Relaxed structures from a DFT study of these cases:
- perovskite SrTiO3 with 1 Ti for Sr and 1 Sr vacancy in 4 formula units; lowest arrangement found, stress-free
- rutile TiO2; stress-free

They can include metastable forms, forms that only their symmetry keeps from distorting, and reference structures, such as a clean host or a free molecule. Many lattices were held, and may come from another functional. Learned potentials proposed many of the starting structures, and made any amorphous part.

A crystal, started in the perovskite structure (Sr2Ti5O12), loosely relaxed in PBEsol with the lattice free:
{"group": "Pm", "cell": {"a": 5.356, "b": 7.495, "c": 5.886, "beta": 95.77}, "sites": [["O", "1a", 0.5168, 0, 0.0154], ["O", "1a", 0.873, 0, 0.5458], ["O", "1b", 0.03, 0.5, 0.4719], ["O", "1b", 0.4685, 0.5, 0.0379], ["O", "2c", 0.2156, 0.234, 0.7908], ["O", "2c", 0.2787, 0.1746, 0.3507], ["O", "2c", 0.7225, 0.2847, 0.7356], ["O", "2c", 0.7398, 0.2258, 0.2527], ["Sr", "1a", 0.0202, 0, 0], ["Sr", "1b", 0.5127, 0.5, 0.4459], ["Ti", "1a", 0.5661, 0, 0.3422], ["Ti", "2c", 0.0181, 0.2482, 0.5138], ["Ti", "2c", 0.5267, 0.2678, 0.9529]]}

A crystal, started in the perovskite structure (Sr2Ti5O12), loosely relaxed in PBEsol with the lattice free:
{"group": "Pm", "cell": {"a": 5.348, "b": 7.404, "c": 5.891, "beta": 92.37}, "sites": [["O", "1a", 0.0129, 0, 0.5019], ["O", "1a", 0.3686, 0, 0.0369], ["O", "1b", 0.525, 0.5, 0.9426], ["O", "1b", 0.9715, 0.5, 0.5566], ["O", "2c", 0.2311, 0.2997, 0.2437], ["O", "2c", 0.2494, 0.2307, 0.7456], ["O", "2c", 0.7185, 0.2687, 0.2826], ["O", "2c", 0.7964, 0.1775, 0.8582], ["Sr", "1b", 0.0086, 0.5, 0.9658], ["Sr", "1b", 0.497, 0.5, 0.5094], ["Ti", "1a", 0.0841, 0, 0.8228], ["Ti", "2c", 0.0139, 0.2552, 0.4504], ["Ti", "2c", 0.5196, 0.2382, 0.007]]}

A crystal, started in the perovskite structure (12 O, 2 Sr and 5 Ti atoms), relaxed in PBEsol with the lattice free:
19
Lattice="4.1941 4.0728 -0.0478 3.9308 -3.8111 -0.1658 0.211 -0.1166 -7.455" pbc="T T T"
O 6.224 -1.865 -7.583
O 2.693 -2.299 -7.509
Ti 7.098 -0.156 -7.428
O 4.606 2.927 -6.361
O 6.06 0.027 -5.903
Ti 5.809 -1.964 -5.684
Ti 2.108 -1.691 -5.733
O 2.514 0.074 -5.451
O 4.097 -2.059 -5.348
O 5.985 1.942 -3.988
Sr 8.067 0.099 -3.82
O 2.496 2.102 -3.763
Sr 4.229 0.115 -3.684
O 4.225 -1.938 -2.314
O 2.18 -0.062 -2.081
O 6.416 0.087 -1.867
Ti 2.033 1.769 -1.859
Ti 6.142 2.109 -1.927
O 4.399 2 -1.84

A crystal, started in the perovskite structure (12 O, 2 Sr and 5 Ti atoms), relaxed in r2SCAN+rVV10 with the lattice free:
19
Lattice="4.1725 4.0866 -0.0395 3.9141 -3.8278 -0.1549 0.1922 -0.114 -7.4608" pbc="T T T"
O 6.169 -1.868 -7.578
O 2.678 -2.307 -7.508
Ti 7.045 -0.153 -7.424
O 4.557 2.933 -6.346
O 6.007 0.027 -5.898
Ti 5.78 -1.981 -5.681
Ti 2.089 -1.691 -5.736
O 2.503 0.072 -5.467
O 4.071 -2.08 -5.344
O 5.945 1.965 -3.977
Sr 8.023 0.093 -3.811
O 2.478 2.098 -3.765
Sr 4.214 0.111 -3.683
O 4.193 -1.952 -2.302
O 2.165 -0.06 -2.063
O 6.365 0.092 -1.853
Ti 2.017 1.771 -1.854
Ti 6.11 2.124 -1.907
O 4.364 2.018 -1.811

A crystal, started in the perovskite structure (12 O, 2 Sr and 5 Ti atoms), relaxed in LDA with the lattice free:
19
Lattice="4.0741 4.0161 -0.0389 3.8372 -3.7774 -0.1314 0.1659 -0.0907 -7.4307" pbc="T T T"
O 2.615 -2.238 -7.474
O 5.984 -1.814 -7.53
Ti 6.879 -0.13 -7.376
O 4.387 2.836 -6.268
O 5.843 0.096 -5.861
Ti 2.009 -1.735 -5.691
Ti 5.68 -1.953 -5.639
O 2.387 0.062 -5.417
O 3.973 -2.036 -5.31
O 5.81 1.907 -3.92
Sr 7.886 0.099 -3.772
O 2.423 2.107 -3.758
Sr 4.106 0.096 -3.674
O 4.089 -1.909 -2.288
O 2.115 -0.047 -2.075
Ti 1.999 1.779 -1.852
Ti 5.989 2.084 -1.897
O 6.239 0.081 -1.824
O 4.235 1.976 -1.795
